Relaxed point defects in VTi2N3 (P63/mmc)

Each is one defect in a periodic cell, named by the atoms that it adds and removes. Nearby atoms may have rearranged, and its site needn't be the most stable one. Unless it was free, the lattice is the bulk crystal's, which may come from another functional.

One interstitial H atom (HN24Ti16V8, net moment 0.2 μB), relaxed in r2SCAN with the lattice free:
49
Lattice="5.8407 0 0 8.7611 0 -14.9936 11.6814 5.0616 -14.9936" pbc="T T T"
H 18.979 4.222 -26.264
Ti 18.979 4.222 -23.702
Ti 21.9 4.219 -23.711
N 16.059 2.535 -22.496
N 18.979 2.536 -22.501
Ti 14.598 3.379 -21.294
Ti 17.52 3.379 -21.294
N 16.059 4.224 -20.015
N 18.979 4.223 -20.014
V 13.139 2.536 -18.766
V 16.059 2.536 -18.768
N 11.678 1.693 -17.52
N 14.599 1.693 -17.52
N 13.139 4.224 -17.519
N 16.059 4.223 -17.52
Ti 10.218 0.848 -16.24
Ti 13.139 0.846 -16.24
Ti 11.678 3.379 -16.24
Ti 14.6 3.379 -16.24
N 13.139 2.535 -15.037
N 16.059 2.536 -15.033
Ti 11.682 1.692 -13.823
Ti 14.596 1.692 -13.823
Ti 13.139 4.219 -13.823
Ti 16.059 4.222 -13.832
N 13.139 0.872 -12.555
N 11.699 3.366 -12.555
N 14.578 3.366 -12.555
N 10.218 0.847 -12.528
V 8.782 0.019 -11.27
V 11.655 0.019 -11.27
V 10.218 2.508 -11.27
V 13.139 2.536 -11.27
N 10.218 0.847 -10.013
N 7.298 0.872 -9.985
N 8.738 3.366 -9.986
N 11.699 3.366 -9.986
Ti 8.755 1.692 -8.717
Ti 11.682 1.692 -8.717
N 5.838 0.004 -7.507
N 8.758 0.004 -7.507
Ti 4.378 0.848 -6.3
Ti 7.298 0.846 -6.3
N 5.838 1.693 -5.02
N 8.758 1.693 -5.02
V 2.918 0.006 -3.773
V 5.838 0.006 -3.773
N 2.918 0.004 -0.039
N 5.837 0.004 -0.039
